Relaxed point defects in PSbGa2 (Pna21)

Each is one defect in a periodic cell, named by the atoms that it adds and removes. Nearby atoms may have rearranged, and its site needn't be the most stable one. Unless it was free, the lattice is the bulk crystal's, which may come from another functional.

One P vacancy (Ga24P11Sb12, charge -3), loosely relaxed in r2SCAN+rVV10:
47
Lattice="-7.0074 0 6.6991 0 -8.1288 6.6991 7.0074 8.1288 6.6991" pbc="T T T"
Ga 0.576 1.021 1.855
P -0.4 -0.875 3.228
Ga -0.434 -0.913 5.624
Ga 3.053 4.988 5.705
Ga 2.788 1.15 5.96
Ga -0.85 2.838 5.954
Ga -0.77 -5.794 6.219
Ga -4.768 0.784 6.245
Sb 0.456 -3.266 6.642
Sb -2.861 -1.046 6.666
P 0.525 0.998 6.682
P 4.025 3.043 6.685
Ga -2.996 3.178 9.024
Ga -3.025 -4.966 9.076
Ga 0.515 0.89 9.061
Ga 4.067 3.215 9.075
Ga -6.278 -2.868 9.252
Ga 0.741 -2.914 9.274
Ga -2.751 -1.141 9.311
Ga 4.277 -1.143 9.298
Ga 0.794 5.297 9.306
Ga 4.304 7.047 9.334
Sb -0.556 -5.092 10.031
P -4.009 -3.026 10.026
P 3.02 -3.025 10.013
P -0.484 -1.021 10.021
Sb -4.093 1.024 10.046
Sb 2.947 1.015 10.039
Sb -0.55 3.12 10.003
P 3.058 5.134 10.038
Sb -4.13 -7.13 10.139
Sb 6.461 3.096 10.112
Ga -4.099 -3.319 12.41
Ga -0.534 -0.907 12.396
Ga 2.979 4.913 12.448
Ga 2.725 1.092 12.706
Ga -0.718 2.994 12.656
P 0.455 1.021 13.327
Sb 0.531 5.258 13.313
P -3.171 -5.301 13.363
Sb 0.578 -3.099 13.369
Sb -2.971 -1.098 13.36
Sb 4.263 -0.962 13.369
P 3.929 2.981 13.391
Ga 0.496 0.93 15.695
P -0.478 -0.97 16.704
Ga -0.201 -0.201 19.043

One P vacancy (Ga24P11Sb12, charge +1), loosely relaxed in r2SCAN+rVV10:
47
Lattice="-7.0074 0 6.6991 0 -8.1288 6.6991 7.0074 8.1288 6.6991" pbc="T T T"
Ga 0.553 0.779 1.923
P -0.466 -1.002 3.23
Ga -0.441 -0.838 5.602
Ga 3.03 4.955 5.685
Ga -0.972 -4.979 5.864
Ga 2.752 1.13 5.919
Ga -0.718 2.875 5.897
Ga -4.234 1.061 6.052
P 3.99 3.024 6.65
Sb 0.619 -3.056 6.668
Sb -2.853 -1.076 6.664
P 0.523 1.013 6.667
Ga 0.491 0.854 9.04
Ga 3.955 3.164 9.037
Ga -3.015 -4.954 9.112
Ga -2.981 3.181 9.052
Ga -6.239 -2.93 9.337
Ga 0.748 -2.927 9.315
Ga -2.727 -1.172 9.297
Ga 4.23 6.961 9.349
Ga 4.269 -1.137 9.367
Ga 0.732 5.247 9.364
Sb -0.525 -5.161 9.898
Sb -4.112 0.978 9.929
P -3.98 -3.029 10.039
P 3.019 -3.036 10.013
P -0.491 -1.04 10.022
Sb 2.899 0.993 10.036
Sb -0.567 3.049 10.03
Sb 6.412 3.033 9.988
P 2.997 5.071 10.041
Sb -4.133 -7.14 10.091
Ga -3.967 -3.213 12.404
Ga -0.495 -0.876 12.387
Ga 2.929 4.934 12.415
Ga -0.772 2.906 12.647
Ga 2.708 1.133 12.665
P -2.988 -5.137 13.369
Sb 0.597 -3.05 13.4
Sb -2.895 -1.014 13.394
Sb 4.088 -0.967 13.42
P 0.479 1.022 13.387
P 3.881 3.023 13.438
Sb 0.52 5.1 13.418
Ga 0.48 0.814 15.747
P -0.498 -0.991 16.884
Ga -0.396 -0.625 19.341

One P vacancy (Ga24P11Sb12, charge -1), loosely relaxed in r2SCAN+rVV10:
47
Lattice="-7.0074 0 6.6991 0 -8.1288 6.6991 7.0074 8.1288 6.6991" pbc="T T T"
Ga 0.277 1.13 1.957
P -0.47 -0.912 3.203
Ga -0.479 -0.848 5.597
Ga 3.105 4.978 5.693
Ga -4.592 0.82 5.901
Ga 2.729 1.155 5.894
Ga -0.847 2.885 6.007
Ga -0.632 -5.579 6.459
Sb -2.877 -1.056 6.641
Sb 0.526 -3.116 6.673
P 0.494 1.021 6.668
P 4.036 3.009 6.673
Ga 0.476 0.892 9.046
Ga -3.058 3.184 8.988
Ga -3.05 -4.904 9.102
Ga 4.054 3.133 9.107
Ga -6.306 -2.923 9.343
Ga 0.728 -2.839 9.306
Ga -2.813 -1.114 9.284
Ga 4.281 -1.132 9.332
Ga 0.773 5.258 9.297
Ga 4.263 6.949 9.271
Sb -4.256 1.039 9.887
Sb -4.091 -7.154 9.984
P -4.041 -2.992 10.045
P 3.014 -3.015 10.002
P -0.551 -0.976 10.019
Sb -0.609 3.098 9.973
P 3.034 5.062 10.029
Sb -0.623 -4.963 10.109
Sb 2.895 0.987 10.05
Sb 6.458 2.985 10.251
Ga -4.046 -3.243 12.427
Ga -0.504 -0.877 12.39
Ga 3.04 4.866 12.432
Ga -0.731 2.922 12.612
Ga 2.795 1.095 12.711
P -3.186 -5.273 13.322
Sb 4.349 -0.959 13.327
P 0.512 1.024 13.337
Sb 0.621 -3.059 13.366
Sb -2.927 -1.028 13.364
P 4.014 2.971 13.436
Sb 0.599 5.076 13.392
Ga 0.486 0.892 15.698
P -0.453 -1 16.749
Ga 0.018 -0.518 19.134

One P vacancy (Ga24P11Sb12, charge -2, atomic moments summing to 0.6 μB), loosely relaxed in r2SCAN+rVV10:
47
Lattice="-7.0074 0 6.6991 0 -8.1288 6.6991 7.0074 8.1288 6.6991" pbc="T T T"
Ga 0.404 1.042 1.895
P -0.441 -0.908 3.248
Ga -0.449 -0.898 5.637
Ga 3.081 4.993 5.695
Ga 2.756 1.155 5.923
Ga -4.64 0.811 6.026
Ga -0.844 2.861 5.979
Ga -0.703 -5.743 6.315
Sb 0.49 -3.223 6.657
Sb -2.865 -1.057 6.661
P 0.513 1.008 6.684
P 4.025 3.032 6.675
Ga -3.031 3.179 9.011
Ga -3.027 -4.932 9.087
Ga 0.496 0.89 9.061
Ga 4.053 3.175 9.084
Ga -6.293 -2.893 9.3
Ga 0.732 -2.889 9.288
Ga -2.785 -1.133 9.304
Ga 4.283 -1.135 9.318
Ga 0.775 5.283 9.3
Ga 4.286 6.987 9.312
Sb -4.107 -7.143 10.044
P -4.025 -3.014 10.04
P 3.018 -3.017 10.005
P -0.518 -1.005 10.017
Sb -4.18 1.026 9.962
Sb 2.924 1.002 10.048
Sb -0.583 3.109 9.992
P 3.036 5.094 10.033
Sb -0.584 -5.042 10.072
Sb 6.457 3.046 10.156
Ga -4.071 -3.276 12.424
Ga -0.517 -0.886 12.388
Ga 3 4.893 12.441
Ga -0.724 2.972 12.64
Ga 2.76 1.107 12.712
P -3.171 -5.281 13.346
P 0.483 1.029 13.327
Sb 0.599 -3.071 13.365
Sb -2.945 -1.057 13.363
Sb 4.306 -0.947 13.354
P 3.971 2.984 13.412
Sb 0.556 5.194 13.352
Ga 0.486 0.909 15.689
P -0.463 -0.977 16.738
Ga -0.089 -0.306 19.111

One P vacancy (Ga24P11Sb12, charge -4, atomic moments summing to 0.6 μB), loosely relaxed in r2SCAN+rVV10:
47
Lattice="-7.0074 0 6.6991 0 -8.1288 6.6991 7.0074 8.1288 6.6991" pbc="T T T"
Ga 0.496 0.904 1.773
P -0.442 -0.924 3.291
Ga -0.489 -0.935 5.672
Ga 3.078 5 5.706
Ga 2.766 1.151 5.933
Ga -0.793 2.891 5.94
Ga -0.704 -5.789 6.219
Ga -4.796 0.976 6.226
Sb 0.477 -3.24 6.646
Sb -2.936 -0.995 6.661
P 0.514 1.002 6.68
P 4.011 3.032 6.678
Ga -2.983 3.175 9.027
Ga -3.015 -4.974 9.061
Ga 0.514 0.887 9.055
Ga 4.062 3.211 9.073
Ga -6.287 -2.876 9.259
Ga 0.74 -2.942 9.275
Ga 4.289 -1.155 9.292
Ga -2.772 -1.139 9.297
Ga 0.776 5.296 9.31
Ga 4.291 7.022 9.334
Sb -0.536 -5.135 10.01
P -4.007 -3.033 10.025
P 3.025 -3.03 10.012
P -0.49 -1.034 10.004
Sb -4.139 1.017 10.008
Sb 2.947 1.006 10.039
Sb -0.549 3.108 10.026
P 3.034 5.12 10.044
Sb -4.122 -7.131 10.117
Sb 6.464 3.088 10.101
Ga -4.069 -3.285 12.413
Ga -0.523 -0.916 12.379
Ga 2.957 4.926 12.46
Ga 2.739 1.103 12.715
Ga -0.72 2.962 12.685
P 0.46 0.996 13.329
Sb 0.503 5.228 13.318
P -3.052 -5.202 13.366
Sb 0.618 -3.079 13.365
Sb -2.958 -1.068 13.352
Sb 4.268 -0.963 13.366
P 3.958 2.999 13.372
Ga 0.493 0.905 15.705
P -0.484 -0.98 16.736
Ga -0.178 -0.229 19.139

One Sb vacancy (Ga24P12Sb11, charge +3), relaxed in r2SCAN+rVV10:
47
Lattice="-7.0074 0 6.6991 0 -8.1288 6.6991 7.0074 8.1288 6.6991" pbc="T T T"
Ga 0.504 0.851 2.33
P -0.477 -1.029 3.325
Ga 3.432 4.952 5.572
Ga -0.493 -0.898 5.69
Ga -0.988 2.514 5.789
Ga 2.739 1.157 5.878
Ga -0.76 -5.207 5.961
Sb 0.596 -3.071 6.715
Sb -2.912 -1.003 6.667
P 0.527 1.014 6.684
P 3.992 3.003 6.679
Ga -3.022 -4.939 9.032
Ga 0.543 0.847 9.038
Ga -3.004 3.155 9.022
Ga 4.028 3.178 9.049
Ga -6.251 -2.906 9.303
Ga -2.752 -1.18 9.286
Ga 4.265 -1.144 9.287
Ga 4.28 7.009 9.349
Ga 0.781 -2.912 9.363
Ga 0.775 5.234 9.824
Sb -4.086 -7.112 10.02
Sb -0.577 -5.063 9.993
P -4 -3.035 9.992
P 3.062 -3.048 9.99
P -0.491 -1.029 10.012
Sb -4.076 0.981 9.98
Sb 2.949 1.001 9.992
Sb -0.575 3.029 9.971
Sb 6.437 3.092 10.033
P 3.071 5.101 10.007
Ga -4.031 -3.196 12.337
Ga -0.696 -0.487 12.259
Ga 3.023 4.942 12.402
Ga -4.295 -7.003 12.645
Ga 2.763 1.204 12.596
Ga -0.75 2.938 12.639
P -6.53 -7.103 13.368
P -3.064 -5.088 13.363
Sb -2.945 -1.037 13.371
Sb 4.028 -0.958 13.425
P 0.549 1.075 13.39
P 4.01 3.04 13.365
Sb 0.583 5.076 13.364
Ga 0.507 0.915 15.77
P -0.517 -0.972 16.719
Ga -0.54 -0.857 19.111

One Sb vacancy (Ga24P12Sb11, charge -3), loosely relaxed in r2SCAN+rVV10:
47
Lattice="-7.0074 0 6.6991 0 -8.1288 6.6991 7.0074 8.1288 6.6991" pbc="T T T"
Ga 0.559 0.891 2.326
P -0.453 -1.021 3.27
Ga -0.428 -0.855 5.651
Ga -0.693 -5.225 5.945
Ga 2.886 1.231 5.976
Ga -0.503 3.068 6.004
Sb 0.65 -3.061 6.634
Sb -2.85 -1.001 6.649
P 0.603 1.027 6.631
P 3.973 3.22 6.636
Ga -2.927 -4.955 9.042
Ga 0.558 0.897 9.021
Ga 4.069 3.146 8.982
Ga -2.983 3.293 8.988
Ga 0.884 5.237 9.203
Ga 4.293 6.945 9.174
Ga -6.2 -2.909 9.264
Ga 0.876 -2.888 9.279
Ga 4.261 -1.233 9.251
Ga -2.685 -1.123 9.288
Sb -4.037 -7.157 9.975
Sb -0.494 -5.041 10.017
P -3.933 -3.025 9.978
P -0.428 -1.015 9.984
Sb -4.007 1.046 9.996
Sb 2.995 0.984 10.026
Sb -0.532 3.099 9.98
Sb 6.497 3.059 10.008
P 3.111 5.069 10.047
P 3.053 -3.034 10.125
Ga -3.922 -3.172 12.364
Ga -0.289 -0.952 12.381
Ga 3.058 4.924 12.395
Ga -4.219 -6.974 12.611
Ga -0.805 2.905 12.647
Ga 2.844 1.066 12.704
P -6.508 -7.154 13.343
P -2.89 -5.089 13.298
Sb 3.8 -1.367 13.258
Sb -2.787 -0.998 13.314
P 0.549 1.069 13.327
Sb 0.611 5.051 13.335
P 4.071 3.014 13.365
Ga 0.591 -2.935 13.47
Ga 0.52 0.845 15.702
P -0.469 -1.057 16.703
Ga -0.661 -0.94 19.092

One Sb vacancy (Ga24P12Sb11, charge +1), loosely relaxed in r2SCAN+rVV10:
47
Lattice="-7.0074 0 6.6991 0 -8.1288 6.6991 7.0074 8.1288 6.6991" pbc="T T T"
Ga 0.52 0.85 2.337
P -0.483 -1.031 3.315
Ga -0.48 -0.887 5.678
Ga -0.724 -5.233 5.941
Ga -0.852 2.665 5.892
Ga 2.642 5.02 5.926
Ga -4.224 1.159 5.952
Ga 2.806 1.161 5.971
P 3.957 3.117 6.637
Sb 0.612 -3.075 6.672
Sb -2.886 -1.003 6.674
P 0.546 0.985 6.715
Ga -3.014 -4.946 9.04
Ga 4.03 3.191 8.998
Ga 0.517 0.845 9.094
Ga -3.047 3.218 9.122
Ga 0.817 5.208 9.175
Ga -6.246 -2.909 9.295
Ga 0.776 -2.919 9.299
Ga -2.744 -1.166 9.321
Ga 4.282 7.01 9.268
Ga 4.213 -1.188 9.378
Sb -0.565 3.086 9.921
Sb -4.091 -7.125 10.012
Sb -0.575 -5.069 10.021
P -3.992 -3.036 10.007
Sb -4.071 0.984 10.037
Sb 2.953 1.026 10.018
Sb 6.434 3.08 10.012
P 3.037 5.115 9.955
P -0.486 -1.067 10.056
P 2.947 -3.035 10.165
Ga -3.991 -3.175 12.366
Ga -0.504 -0.751 12.396
Ga 3.015 4.954 12.363
Ga 2.808 1.19 12.648
Ga -0.769 2.974 12.579
Sb 4.085 -1.003 13.343
P -6.486 -7.132 13.353
P -3.006 -5.041 13.42
Sb -2.889 -1.055 13.438
P 0.553 1.104 13.356
P 4.046 3.065 13.359
Sb 0.61 5.065 13.357
Ga 0.488 0.899 15.731
P -0.487 -1.056 16.622
Ga -0.472 -0.909 19.022

One Sb vacancy (Ga24P12Sb11, charge -1), relaxed in r2SCAN+rVV10:
47
Lattice="-7.0074 0 6.6991 0 -8.1288 6.6991 7.0074 8.1288 6.6991" pbc="T T T"
Ga 0.532 0.9 2.319
P -0.516 -0.988 3.263
Ga -0.474 -0.845 5.636
Ga 2.375 4.651 5.759
Ga -0.754 -5.219 5.966
Ga 2.857 1.042 6.006
Ga -4.121 1.181 5.955
Ga -0.227 3.1 5.973
Sb 0.612 -3.06 6.626
P 3.973 3.039 6.616
Sb -2.857 -1.037 6.699
P 0.596 0.954 6.725
Ga 0.637 5.533 8.727
Ga -3.025 -4.936 9.047
Ga -3 3.199 9.031
Ga 3.964 3.247 8.989
Ga 0.473 0.828 9.149
Ga 0.722 -2.9 9.247
Ga 4.224 6.994 9.212
Ga -6.245 -2.87 9.304
Ga -2.656 -1.18 9.414
Ga 4.151 -1.163 9.402
Sb -0.518 3.199 9.835
P 2.875 5.171 9.86
Sb -4.115 -7.12 10.003
Sb -0.572 -5.06 10.003
P -3.991 -3.029 10.038
Sb -4.042 0.98 10.034
Sb 2.916 1.063 10.047
Sb 6.377 3.158 10.034
P 2.917 -3.093 10.077
P -0.423 -1.111 10.291
Ga 2.962 4.966 12.295
Ga -3.939 -3.252 12.417
Ga -0.774 2.968 12.52
Ga 2.741 1.146 12.695
Ga -0.224 -1.164 12.934
P -6.465 -7.104 13.342
P -2.739 -5.055 13.346
Sb 3.887 -1.172 13.29
P 3.991 3.057 13.35
P 0.476 1.076 13.379
Sb 0.583 5.07 13.366
Sb -2.829 -1.12 13.453
Ga 0.422 0.973 15.767
P -0.578 -0.961 16.721
Ga -0.568 -0.897 19.094

One Sb vacancy (Ga24P12Sb11, charge +2, atomic moments summing to 0.4 μB), relaxed in r2SCAN+rVV10:
47
Lattice="-7.0074 0 6.6991 0 -8.1288 6.6991 7.0074 8.1288 6.6991" pbc="T T T"
Ga 0.503 0.855 2.333
P -0.491 -1.027 3.317
Ga -0.491 -0.884 5.68
Ga 3.145 4.956 5.658
Ga 2.765 1.146 5.914
Ga -0.862 2.681 5.864
Ga -0.751 -5.209 5.95
Sb 0.605 -3.066 6.683
Sb -2.904 -1.003 6.666
P 0.532 1.009 6.685
P 3.988 3.033 6.656
Ga -3.015 -4.94 9.038
Ga 0.533 0.843 9.042
Ga -3.027 3.176 9.044
Ga 4.02 3.182 9.024
Ga -6.252 -2.905 9.303
Ga 0.764 -2.921 9.32
Ga -2.752 -1.174 9.295
Ga 4.241 -1.158 9.314
Ga 4.267 7.009 9.323
Ga 0.762 5.221 9.651
Sb -4.09 -7.112 10.024
Sb -0.575 -5.065 10.012
P -3.998 -3.035 10
P 3.013 -3.045 10.03
P -0.49 -1.042 10.018
Sb -4.08 0.983 9.997
Sb 2.944 1.01 10.005
Sb -0.587 3.034 9.96
Sb 6.429 3.086 10.019
P 3.046 5.102 9.988
Ga -0.608 -0.621 12.307
Ga -4.005 -3.194 12.355
Ga 3.012 4.946 12.392
Ga 2.779 1.186 12.623
Ga -0.752 2.929 12.621
Ga -4.259 -6.982 12.654
P -6.51 -7.101 13.365
P -3.009 -5.071 13.378
Sb -2.911 -1.046 13.389
Sb 4.049 -0.99 13.396
P 0.553 1.072 13.38
P 4.018 3.045 13.363
Sb 0.586 5.066 13.369
Ga 0.504 0.906 15.754
P -0.517 -0.989 16.702
Ga -0.513 -0.868 19.097

One Sb vacancy (Ga24P12Sb11, charge -2, atomic moments summing to 0.6 μB), loosely relaxed in r2SCAN+rVV10:
47
Lattice="-7.0074 0 6.6991 0 -8.1288 6.6991 7.0074 8.1288 6.6991" pbc="T T T"
Ga 0.56 0.89 2.329
P -0.453 -1.021 3.267
Ga -0.433 -0.869 5.651
Ga -0.695 -5.227 5.949
Ga 2.874 1.215 5.975
Ga -0.511 3.042 6.01
Sb 0.658 -3.072 6.634
Sb -2.851 -1.008 6.648
P 0.599 1.008 6.631
P 3.972 3.191 6.622
Ga -2.934 -4.951 9.041
Ga 0.562 0.888 9.027
Ga 4.066 3.171 8.985
Ga -2.974 3.279 8.996
Ga 0.869 5.261 9.222
Ga 4.3 6.964 9.17
Ga -6.194 -2.9 9.266
Ga 0.867 -2.903 9.293
Ga 4.271 -1.205 9.262
Ga -2.681 -1.132 9.294
Sb -4.035 -7.151 9.974
Sb -0.5 -5.044 10.019
P -3.932 -3.023 9.979
P -0.423 -1.029 9.997
Sb -4.005 1.033 9.999
Sb 2.996 0.997 10.018
Sb -0.519 3.103 9.966
Sb 6.495 3.079 10.005
P 3.101 5.093 10.024
P 3.061 -3.026 10.102
Ga -3.918 -3.193 12.366
Ga -0.304 -0.932 12.398
Ga 3.049 4.926 12.392
Ga -4.22 -6.985 12.613
Ga -0.8 2.916 12.649
Ga 2.849 1.074 12.704
Sb 3.816 -1.356 13.244
P -6.507 -7.153 13.34
P -2.891 -5.108 13.303
Sb -2.79 -1.017 13.316
P 0.554 1.074 13.324
Sb 0.61 5.054 13.335
P 4.07 3.018 13.358
Ga 0.579 -2.965 13.46
Ga 0.524 0.871 15.707
P -0.465 -1.038 16.697
Ga -0.654 -0.934 19.095

One Ga vacancy (Ga23P12Sb12, charge -3), loosely relaxed in r2SCAN+rVV10:
47
Lattice="-7.0074 0 6.6991 0 -8.1288 6.6991 7.0074 8.1288 6.6991" pbc="T T T"
P -0.445 -0.86 3.307
Ga -0.521 -0.893 5.653
Ga 3.009 4.955 5.683
Ga -0.774 2.871 5.838
Ga -0.729 -5.275 5.936
Ga 2.748 1.167 5.864
Sb 0.557 -3.072 6.699
Sb -2.926 -0.976 6.713
P 0.511 1.018 6.686
P 4.005 3.033 6.667
P 0.463 -7.084 6.804
Ga 0.505 0.859 9.045
Ga -2.87 -4.933 9.096
Ga -3.067 3.081 9.079
Ga 4.008 3.187 9.051
Ga 4.257 -1.174 9.281
Ga 0.742 5.204 9.296
Ga 0.695 -3.006 9.374
Ga -6.286 -2.798 9.365
Ga -2.79 -1.044 9.393
Ga 4.332 6.95 9.375
Sb -0.381 -5.355 9.905
Sb -4.392 0.98 9.946
Sb -4.066 -7.127 10.008
P -3.974 -3.021 10.021
P 3.018 -3.048 10.002
P -0.484 -1.039 10.026
Sb 2.939 0.992 10.033
Sb -0.604 3.049 10.024
Sb 6.445 3.096 9.999
P 2.997 5.082 10.039
Ga -4.025 -3.199 12.405
Ga -0.483 -0.875 12.391
Ga 2.998 4.958 12.436
Ga -4.362 -6.968 12.655
Ga 2.775 1.16 12.681
Ga -0.743 2.944 12.663
P -3.007 -5.118 13.364
Sb 0.571 -3.102 13.354
Sb -2.917 -0.99 13.353
Sb 4.109 -1.011 13.398
P 0.508 1.039 13.362
P 4.019 3.043 13.383
Sb 0.569 5.113 13.394
Ga 0.51 0.888 15.741
P -0.493 -1.024 16.697
Ga -0.473 -0.767 19.086

One Ga vacancy (Ga23P12Sb12, charge -2, atomic moments summing to 0.5 μB), loosely relaxed in r2SCAN+rVV10:
47
Lattice="-7.0074 0 6.6991 0 -8.1288 6.6991 7.0074 8.1288 6.6991" pbc="T T T"
P -0.352 -0.882 3.329
Ga -0.492 -0.911 5.671
Ga 3.015 4.961 5.694
Ga -0.708 -5.289 5.938
Ga 2.722 1.156 5.924
Ga -0.754 2.88 5.853
Sb 0.571 -3.086 6.702
Sb -2.923 -0.979 6.676
P 0.49 1.01 6.712
P 4.001 3.032 6.662
P 0.493 -7.091 6.817
Ga -3.102 3.148 9.041
Ga 3.993 3.191 9.047
Ga -2.873 -4.956 9.071
Ga 0.48 0.855 9.065
Ga -6.272 -2.853 9.348
Ga 4.239 -1.154 9.291
Ga -2.853 -1.085 9.335
Ga 0.739 5.215 9.294
Ga 0.648 -2.989 9.373
Ga 4.379 6.999 9.356
Sb -0.364 -5.368 9.922
Sb -4.069 -7.124 10.003
P -3.972 -3.062 10.019
P 2.979 -3.023 10.017
P -0.552 -1.023 10.031
Sb -4.391 1.023 9.992
Sb 2.916 1.003 10.043
Sb -0.636 3.038 10.029
Sb 6.431 3.076 10.002
P 3.017 5.108 10.027
Ga -4.017 -3.193 12.402
Ga -0.486 -0.871 12.395
Ga 3 4.95 12.419
Ga -4.344 -6.966 12.639
Ga 2.788 1.155 12.687
Ga -0.744 2.935 12.665
P -2.999 -5.108 13.351
Sb 0.579 -3.088 13.356
Sb -2.913 -0.993 13.357
Sb 4.135 -1.007 13.393
P 0.517 1.039 13.356
P 4.035 3.046 13.372
Sb 0.574 5.099 13.385
Ga 0.5 0.885 15.726
P -0.498 -1.021 16.698
Ga -0.447 -0.773 19.086

One interstitial P atom (Ga24P13Sb12, charge +1), relaxed in r2SCAN+rVV10:
49
Lattice="-7.0074 0 6.6991 0 -8.1288 6.6991 7.0074 8.1288 6.6991" pbc="T T T"
Ga 0.422 0.877 2.417
P -0.538 -1.044 3.341
Ga 3.159 4.886 5.598
Ga -0.519 -0.902 5.704
Ga 2.771 1.107 5.936
Ga -0.797 -5.199 5.976
Ga -0.873 2.728 6.082
P 4.008 3.006 6.645
P 0.421 -7.059 6.746
Sb 0.539 -3.076 6.712
Sb -2.932 -1.013 6.683
P 0.543 0.958 6.675
Ga 0.542 0.773 9.015
Ga -3.141 3.043 8.993
Ga 4.004 3.115 9.03
Ga -3.012 -4.995 9.127
Ga -6.285 -2.905 9.314
Ga 0.734 -2.938 9.346
Ga -2.783 -1.222 9.295
Ga 4.274 -1.248 9.262
Ga 4.231 6.915 9.32
Ga 0.9 5.456 9.468
Sb -0.574 3.03 9.837
Sb -4.147 -7.194 10
P -4.035 -3.075 10.029
P 3.024 -3.11 9.968
P -0.529 -1.054 10.015
Sb -4.147 0.899 10.029
Sb 2.943 0.928 10.01
Sb 6.406 3.079 10.033
P 3.084 5 10.105
Sb -0.591 -5.043 10.173
Ga -0.55 -0.698 12.341
Ga -4.062 -3.251 12.4
Ga 3.037 4.904 12.48
Ga -4.415 -7.088 12.632
Ga 2.745 1.164 12.642
Ga -0.761 3.107 12.672
P -3.174 -5.242 13.323
P 0.458 1.19 13.277
Sb -2.918 -1.07 13.365
Sb 4.102 -1.005 13.374
P 3.997 2.996 13.443
Sb 0.596 5.194 13.364
Sb 1.116 -2.316 13.566
P -0.879 -3.65 14.359
Ga 0.457 0.923 15.666
P -0.532 -0.931 16.756
Ga -0.518 -0.757 19.109

One interstitial P atom (Ga24P13Sb12, charge +3), loosely relaxed in r2SCAN+rVV10:
49
Lattice="-7.0074 0 6.6991 0 -8.1288 6.6991 7.0074 8.1288 6.6991" pbc="T T T"
Ga 0.471 0.835 2.352
P -0.514 -1.068 3.292
Ga -0.436 -0.975 5.638
Ga 3.007 4.967 5.721
Ga -0.715 3.113 5.835
Ga -0.788 -5.233 5.945
Ga 2.913 1.153 5.914
P 0.438 -7.101 6.699
Sb 0.592 -3.129 6.739
Sb -2.978 -1.035 6.702
P 0.396 1.03 6.671
P 4.015 3.061 6.679
P -1.713 1.146 7.523
Ga 4.036 3.185 9.042
Ga -3.031 -4.963 9.056
Ga 0.572 0.866 9.124
Ga -3.035 3.254 9.153
Ga -6.251 -2.949 9.323
Ga 4.271 -1.154 9.343
Ga 0.752 5.245 9.334
Ga 4.24 6.959 9.312
Ga 0.756 -2.891 9.362
Ga -2.759 -1.205 9.363
Sb -0.581 -5.069 9.949
Sb -4.08 -7.151 10.019
P -4.008 -3.064 10.032
P -0.5 -1.02 10.033
Sb -4.101 0.994 10.007
Sb 2.984 1.017 10.042
Sb -0.564 3.089 10.038
Sb 6.441 3.057 10.031
P 3.007 5.071 9.99
P 2.986 -2.979 10.069
Ga 2.937 4.794 12.305
Ga -4.042 -3.116 12.377
Ga -0.472 -0.821 12.389
Ga -4.385 -6.965 12.612
Ga 2.73 1.157 12.666
Ga -0.744 2.907 12.68
P -3.017 -5.162 13.439
Sb 0.612 -2.974 13.414
Sb -2.879 -1.02 13.418
Sb 4.079 -0.983 13.392
P 0.505 1.049 13.4
P 3.994 3.024 13.388
Sb 0.584 5.103 13.378
Ga 0.488 0.859 15.766
P -0.499 -1.024 16.746
Ga -0.528 -0.861 19.1

One interstitial P atom (Ga24P13Sb12, charge -1), loosely relaxed in r2SCAN+rVV10:
49
Lattice="-7.0074 0 6.6991 0 -8.1288 6.6991 7.0074 8.1288 6.6991" pbc="T T T"
Ga 0.831 0.902 2.593
P -0.402 -0.993 3.289
Ga 2.91 4.856 5.636
Ga -0.35 -0.983 5.674
Ga -1.177 -5.152 5.801
Ga -3.985 1.03 5.935
Ga -0.665 2.907 5.947
Ga 2.839 1.106 6.087
Sb 0.561 -3.26 6.638
P 0.561 0.99 6.648
Sb -2.756 -1.113 6.662
P 4 3.05 6.68
P -0.655 -7.123 6.856
Ga -3.01 -4.983 8.998
Ga 0.526 0.852 9.022
Ga -2.923 3.14 9.015
Ga 4.001 3.229 9.036
Ga 4.346 7.033 9.205
Ga 0.77 -2.987 9.261
Ga -6.208 -2.882 9.269
Ga -2.678 -1.225 9.298
Ga 4.239 -1.216 9.297
Ga 0.823 5.237 9.274
Sb 6.431 3.103 9.948
Sb -4.085 -7.155 9.996
Sb -0.564 -5.106 10.032
P -3.964 -3.076 10.014
P 3.021 -3.112 9.983
P -0.428 -1.077 9.995
Sb 2.953 0.996 10.004
Sb -0.486 3.089 10.004
P 3.062 5.172 9.994
Sb -3.779 0.971 10.222
Ga 2.839 5.062 12.349
Ga -4.014 -3.334 12.388
Ga -0.547 -0.903 12.365
Ga 2.614 1.151 12.631
Ga -0.77 2.964 12.634
Sb 3.886 -1.068 13.303
P 0.389 1.027 13.349
P 3.65 3.132 13.346
Sb 0.461 5.206 13.342
P -2.849 -5.15 13.356
Sb 0.567 -3.072 13.362
Sb -2.946 -1.128 13.383
P -5.673 -6.325 13.914
Ga 0.465 0.871 15.723
P -0.516 -1.05 16.639
Ga -0.731 -0.855 18.958

One interstitial P atom (Ga24P13Sb12, charge -3), loosely relaxed in r2SCAN+rVV10:
49
Lattice="-7.0074 0 6.6991 0 -8.1288 6.6991 7.0074 8.1288 6.6991" pbc="T T T"
Ga 0.562 0.865 2.322
P -0.456 -1.011 3.266
Ga 0.536 -1.055 5.395
Ga 3.076 4.955 5.723
Ga -0.644 2.78 6.028
Ga -0.662 -5.137 6.07
Ga 2.923 1.196 6.06
Sb -3.166 -0.781 6.689
P 0.682 0.945 6.67
P 4.104 3.086 6.751
Sb -0.911 -2.56 6.906
P 1.489 -4.218 6.972
Ga 0.556 0.76 9.034
Ga -2.926 3.132 9.029
Ga -2.955 -4.928 9.05
Ga 0.847 -3.082 9.094
Ga 4.064 3.189 9.141
Ga -6.231 -2.892 9.23
Ga -2.753 -1.17 9.248
Ga 4.311 -1.213 9.33
Ga 0.806 5.179 9.328
Ga 4.26 7.019 9.401
P 3.078 -3.08 10.049
P -3.995 -3.025 9.995
P -0.44 -1.152 9.989
Sb -0.504 2.982 10.042
Sb -4.099 -7.067 10.077
Sb -0.532 -5.109 10.066
Sb -4.035 0.998 10.101
Sb 2.969 0.954 10.058
Sb 6.481 3.119 10.124
P 3.053 5.107 10.09
Ga -4.562 -2.595 12.263
Ga -0.422 -0.956 12.357
Ga -0.458 7.168 12.43
Ga 3.023 5.009 12.484
Ga -4.328 -6.587 12.709
Ga 2.733 1.146 12.707
Ga -0.716 2.812 12.669
Sb 0.579 4.946 13.346
P -6.501 -7.174 13.356
P -2.824 -4.916 13.388
Sb 0.663 -3.132 13.387
Sb -2.81 -1.028 13.404
Sb 4.125 -0.995 13.433
P 0.5 0.928 13.418
P 3.995 3.008 13.382
Ga 0.489 0.89 15.803
P -0.454 -1.065 16.754
